Relaxed point defects in MgPt5Ge (P4/mmm)

Each is one defect in a periodic cell, named by the atoms that it adds and removes. Nearby atoms may have rearranged, and its site needn't be the most stable one. Unless it was free, the lattice is the bulk crystal's, which may come from another functional.

One Mg vacancy (Ge8Mg7Pt40), relaxed in r2SCAN:
55
Lattice="0 -7.8597 7.1785 -7.8597 0 7.1785 -15.7193 -15.7193 14.3571" pbc="T T T"
Ge -1.959 -1.959 3.579
Pt -1.957 -3.931 5.17
Pt -3.931 -1.957 5.17
Mg -7.86 -7.86 7.179
Mg -3.93 -7.86 7.179
Pt -5.894 -5.894 7.179
Pt -1.936 -5.924 7.179
Mg -7.86 -3.93 7.179
Mg -3.93 -3.93 7.179
Pt -5.924 -1.936 7.179
Pt -7.86 -9.822 9.191
Pt -3.929 -9.817 9.187
Pt -9.822 -7.86 9.191
Pt -5.897 -7.86 9.191
Pt -7.86 -5.897 9.191
Pt -9.817 -3.929 9.187
Ge -9.819 -9.819 10.778
Ge -5.9 -9.819 10.778
Ge -9.819 -5.9 10.778
Ge -5.9 -5.9 10.778
Pt -9.817 -11.788 12.348
Pt -5.902 -11.788 12.348
Pt -11.788 -9.817 12.348
Pt -11.788 -5.902 12.348
Pt -7.86 -9.789 12.387
Pt -9.789 -7.86 12.387
Pt -5.93 -7.86 12.387
Pt -7.86 -5.93 12.387
Mg -11.789 -15.719 14.357
Pt -13.784 -13.784 14.357
Pt -9.825 -13.754 14.357
Mg -15.719 -11.789 14.357
Mg -11.789 -11.789 14.357
Pt -13.754 -9.825 14.357
Pt -9.795 -9.795 14.357
Pt -15.719 -17.649 16.327
Pt -17.649 -15.719 16.327
Pt -13.79 -15.719 16.327
Pt -15.719 -13.79 16.327
Pt -11.791 -17.677 16.366
Pt -11.791 -13.762 16.366
Pt -17.677 -11.791 16.366
Pt -13.762 -11.791 16.366
Ge -13.76 -17.679 17.936
Ge -17.679 -13.76 17.936
Ge -13.76 -13.76 17.936
Pt -13.762 -19.65 19.527
Pt -15.719 -17.681 19.523
Pt -17.681 -15.719 19.523
Pt -13.757 -15.719 19.523
Pt -19.65 -13.762 19.527
Pt -15.719 -13.757 19.523
Pt -17.685 -17.685 21.536
Pt -19.648 -21.622 23.544
Pt -21.622 -19.648 23.544

One Pt vacancy (Ge8Mg8Pt39), relaxed in r2SCAN:
55
Lattice="0 -7.8597 7.1785 -7.8597 0 7.1785 -15.7193 -15.7193 14.3571" pbc="T T T"
Ge -1.965 -1.965 3.589
Pt -1.954 -3.934 5.173
Pt -3.934 -1.954 5.173
Pt -5.895 -5.895 7.179
Pt -7.856 -9.835 9.184
Pt -3.934 -9.835 9.184
Pt -9.835 -7.856 9.184
Pt -5.895 -7.862 9.181
Pt -7.862 -5.895 9.181
Pt -9.835 -3.934 9.184
Ge -9.825 -9.825 10.768
Ge -5.895 -9.825 10.768
Ge -9.825 -5.895 10.768
Pt -5.895 -7.848 12.334
Pt -7.848 -5.895 12.334
Pt -9.835 -11.793 12.352
Pt -5.895 -11.787 12.355
Pt -11.793 -9.835 12.352
Pt -7.856 -9.814 12.352
Pt -9.814 -7.856 12.352
Pt -11.787 -5.895 12.355
Mg -15.655 -15.655 14.357
Mg -11.854 -15.655 14.357
Pt -9.859 -13.754 14.357
Mg -15.655 -11.854 14.357
Mg -11.854 -11.854 14.357
Mg -7.863 -11.787 14.357
Pt -13.754 -9.859 14.357
Pt -9.825 -9.825 14.357
Mg -11.787 -7.863 14.357
Pt -15.715 -17.674 16.362
Pt -11.793 -17.674 16.362
Pt -17.674 -15.715 16.362
Pt -13.754 -15.707 16.38
Pt -15.707 -13.754 16.38
Pt -11.801 -13.754 16.38
Pt -17.674 -11.793 16.362
Pt -13.754 -11.801 16.38
Ge -13.754 -17.684 17.946
Ge -17.684 -13.754 17.946
Ge -13.754 -13.754 17.942
Pt -13.754 -19.661 19.513
Pt -15.715 -17.695 19.531
Pt -17.695 -15.715 19.531
Pt -13.754 -15.722 19.533
Pt -19.661 -13.754 19.513
Pt -15.722 -13.754 19.533
Pt -17.649 -21.614 21.536
Mg -19.646 -19.646 21.536
Pt -17.684 -17.684 21.536
Pt -21.614 -17.649 21.536
Mg -15.722 -15.722 21.536
Pt -19.647 -21.614 23.538
Pt -21.614 -19.647 23.538
Ge -21.614 -21.614 25.129

One Ge vacancy (Ge7Mg8Pt40), relaxed in r2SCAN:
55
Lattice="0 -7.8597 7.1785 -7.8597 0 7.1785 -15.7193 -15.7193 14.3571" pbc="T T T"
Ge -1.965 -1.965 3.589
Pt -1.969 -3.934 5.173
Pt -3.934 -1.969 5.173
Pt -5.895 -5.895 7.153
Pt -1.965 -5.895 7.179
Mg -3.94 -3.94 7.16
Pt -5.895 -1.965 7.179
Pt -7.856 -9.828 9.184
Pt -3.934 -9.828 9.184
Pt -9.828 -7.856 9.184
Pt -5.895 -7.861 9.191
Pt -7.861 -5.895 9.191
Pt -9.828 -3.934 9.184
Ge -5.895 -9.854 10.768
Ge -9.825 -9.825 10.768
Ge -9.854 -5.895 10.768
Ge -5.895 -5.895 10.768
Pt -5.895 -11.856 12.282
Pt -5.895 -7.861 12.344
Pt -11.856 -5.895 12.282
Pt -7.861 -5.895 12.344
Pt -9.821 -11.793 12.351
Pt -11.793 -9.821 12.351
Pt -7.856 -9.828 12.351
Pt -9.828 -7.856 12.351
Mg -7.849 -11.8 14.339
Mg -11.8 -7.849 14.339
Mg -15.709 -15.709 14.376
Mg -11.8 -15.709 14.376
Pt -13.754 -13.754 14.382
Pt -9.825 -13.754 14.357
Mg -15.709 -11.8 14.376
Mg -11.8 -11.8 14.376
Pt -13.754 -9.825 14.357
Pt -9.825 -9.825 14.357
Pt -15.716 -17.681 16.363
Pt -11.793 -17.681 16.363
Pt -17.681 -15.716 16.363
Pt -13.754 -15.653 16.433
Pt -15.653 -13.754 16.433
Pt -11.856 -13.754 16.433
Pt -13.754 -11.856 16.433
Pt -17.681 -11.793 16.363
Ge -13.754 -17.655 17.946
Ge -17.655 -13.754 17.946
Pt -13.754 -19.648 19.523
Pt -15.716 -17.681 19.53
Pt -17.681 -15.716 19.53
Pt -13.754 -15.653 19.46
Pt -19.648 -13.754 19.523
Pt -15.653 -13.754 19.46
Pt -17.684 -17.684 21.536
Mg -15.709 -15.709 21.517
Pt -19.648 -21.614 23.549
Pt -21.614 -19.648 23.549
